Relaxed surfaces of HgPd5 (C2/m)

Miller indices refer to the conventional cell with roughly a = 4.8 Å, b = 8.2 Å, c = 9.2 Å, beta = 99.6°. A slab's termination, or an adsorbate's site, needn't be the most stable one. Unless it was free, the lattice is the bulk crystal's, which may come from another functional.

A (001) slab (2 Hg and 10 Pd atoms), relaxed in RPBE:
12
Lattice="4.9433 0 0 2.4605 4.2874 0 0 0 21.3429" pbc="T T F"
Hg 2.896 3.535 6.983
Pd 2.903 0.674 7.232
Pd 5.374 2.106 7.232
Pd 1.253 0.684 9.524
Pd 3.722 2.11 9.533
Pd 6.187 3.541 9.524
Pd 2.913 0.659 11.819
Pd 5.383 2.089 11.819
Pd 2.904 3.521 11.81
Pd 1.263 0.668 14.111
Pd 6.195 3.525 14.111
Hg 3.73 2.095 14.359

A (001) slab with H added as an adsorbate (1 H, 6 Hg and 30 Pd atoms), relaxed in RPBE with the first 18 atoms held:
37
Lattice="7.4038 4.2874 0 -0.0222 8.5748 0 0 0 21.3429" pbc="T T F"
Hg 2.896 3.535 5.733
Hg 0.413 7.823 5.733
Hg 5.357 7.823 5.733
Pd 0.431 2.106 5.982
Pd 0.42 4.962 5.982
Pd 5.363 4.962 5.982
Pd 2.891 6.393 5.982
Pd 2.88 9.249 5.982
Pd 5.352 10.68 5.982
Pd 1.244 3.541 8.274
Pd 3.713 4.972 8.274
Pd 1.239 6.397 8.283
Pd 6.182 6.397 8.283
Pd 3.704 7.829 8.274
Pd 1.231 9.259 8.274
Pd 6.174 9.259 8.274
Pd 3.7 10.684 8.283
Pd 6.165 12.116 8.274
Pd 0.445 2.083 10.577
Pd 2.903 3.523 10.563
Pd 0.427 4.946 10.596
Pd 5.376 4.938 10.577
Pd 2.901 6.379 10.596
Pd 0.427 7.799 10.571
Pd 5.368 7.803 10.574
Pd 2.892 9.221 10.575
Pd 5.37 10.656 10.575
Pd 1.261 3.511 12.872
Pd 3.731 4.941 12.872
Pd 3.748 7.787 12.918
Pd 1.258 9.22 12.868
Pd 6.188 9.2 12.918
Pd 6.184 12.073 12.868
Hg 6.227 6.32 13.108
Hg 1.256 6.368 13.13
Hg 3.697 10.688 13.076
H 4.913 8.588 13.906

A (001) slab with H added as an adsorbate (1 H, 6 Hg and 30 Pd atoms), relaxed in RPBE with the first 18 atoms held:
37
Lattice="7.4038 4.2874 0 -0.0222 8.5748 0 0 0 21.3429" pbc="T T F"
Hg 2.896 3.535 5.733
Hg 0.413 7.823 5.733
Hg 5.357 7.823 5.733
Pd 0.431 2.106 5.982
Pd 0.42 4.962 5.982
Pd 5.363 4.962 5.982
Pd 2.891 6.393 5.982
Pd 2.88 9.249 5.982
Pd 5.352 10.68 5.982
Pd 1.244 3.541 8.274
Pd 3.713 4.972 8.274
Pd 1.239 6.397 8.283
Pd 6.182 6.397 8.283
Pd 3.704 7.829 8.274
Pd 1.231 9.259 8.274
Pd 6.174 9.259 8.274
Pd 3.7 10.684 8.283
Pd 6.165 12.116 8.274
Pd 0.439 2.09 10.576
Pd 2.908 3.524 10.567
Pd 5.372 4.947 10.579
Pd 0.432 4.954 10.577
Pd 2.905 6.376 10.582
Pd 0.417 7.812 10.574
Pd 5.369 7.816 10.574
Pd 2.889 9.234 10.578
Pd 5.361 10.668 10.578
Pd 1.258 3.533 12.861
Pd 3.755 4.96 12.87
Pd 3.72 7.82 12.872
Pd 1.235 9.232 12.865
Pd 6.183 9.273 12.865
Pd 6.183 12.105 12.945
Hg 1.27 6.376 13.12
Hg 6.204 6.41 13.112
Hg 3.693 10.673 13.112
H 6.096 12.108 14.493

A (001) slab with S added as an adsorbate (6 Hg, 30 Pd and 1 S atoms), relaxed in RPBE with the first 18 atoms held:
37
Lattice="7.4038 4.2874 0 -0.0222 8.5748 0 0 0 21.3429" pbc="T T F"
Hg 2.896 3.535 5.733
Hg 0.413 7.823 5.733
Hg 5.357 7.823 5.733
Pd 0.431 2.106 5.982
Pd 0.42 4.962 5.982
Pd 5.363 4.962 5.982
Pd 2.891 6.393 5.982
Pd 2.88 9.249 5.982
Pd 5.352 10.68 5.982
Pd 1.244 3.541 8.274
Pd 3.713 4.972 8.274
Pd 1.239 6.397 8.283
Pd 6.182 6.397 8.283
Pd 3.704 7.829 8.274
Pd 1.231 9.259 8.274
Pd 6.174 9.259 8.274
Pd 3.7 10.684 8.283
Pd 6.165 12.116 8.274
Pd 0.445 2.09 10.566
Pd 2.911 3.509 10.582
Pd 5.369 4.941 10.566
Pd 0.417 4.954 10.595
Pd 2.9 6.392 10.595
Pd 0.427 7.799 10.565
Pd 5.364 7.81 10.578
Pd 2.903 9.233 10.585
Pd 5.355 10.652 10.585
Pd 1.253 9.242 12.843
Pd 6.168 12.088 12.843
Pd 1.233 3.557 12.858
Pd 3.705 4.989 12.858
Pd 3.701 7.765 12.913
Pd 6.231 9.23 12.913
Hg 6.226 6.322 13.056
Hg 1.237 6.4 13.136
Hg 3.643 2.245 13.168
S 4.69 8.975 14.605

A (001) slab with S added as an adsorbate (6 Hg, 30 Pd and 1 S atoms), relaxed in RPBE with the first 18 atoms held:
37
Lattice="7.4038 4.2874 0 -0.0222 8.5748 0 0 0 21.3429" pbc="T T F"
Hg 2.896 3.535 5.733
Hg 0.413 7.823 5.733
Hg 5.357 7.823 5.733
Pd 0.431 2.106 5.982
Pd 0.42 4.962 5.982
Pd 5.363 4.962 5.982
Pd 2.891 6.393 5.982
Pd 2.88 9.249 5.982
Pd 5.352 10.68 5.982
Pd 1.244 3.541 8.274
Pd 3.713 4.972 8.274
Pd 1.239 6.397 8.283
Pd 6.182 6.397 8.283
Pd 3.704 7.829 8.274
Pd 1.231 9.259 8.274
Pd 6.174 9.259 8.274
Pd 3.7 10.684 8.283
Pd 6.165 12.116 8.274
Pd 0.442 2.065 10.574
Pd 2.914 3.504 10.558
Pd 0.44 4.947 10.584
Pd 5.393 4.932 10.574
Pd 2.894 6.368 10.584
Pd 0.431 7.793 10.595
Pd 5.366 7.807 10.557
Pd 2.882 9.234 10.591
Pd 5.365 10.671 10.591
Pd 1.259 3.489 12.838
Pd 3.751 4.932 12.838
Pd 3.718 7.822 12.851
Pd 1.273 9.237 12.938
Pd 6.173 9.244 12.851
Pd 6.163 12.068 12.938
Hg 6.166 6.425 13.061
Hg 3.71 10.666 13.133
Hg 1.33 6.24 13.206
S 0.215 8.166 14.669
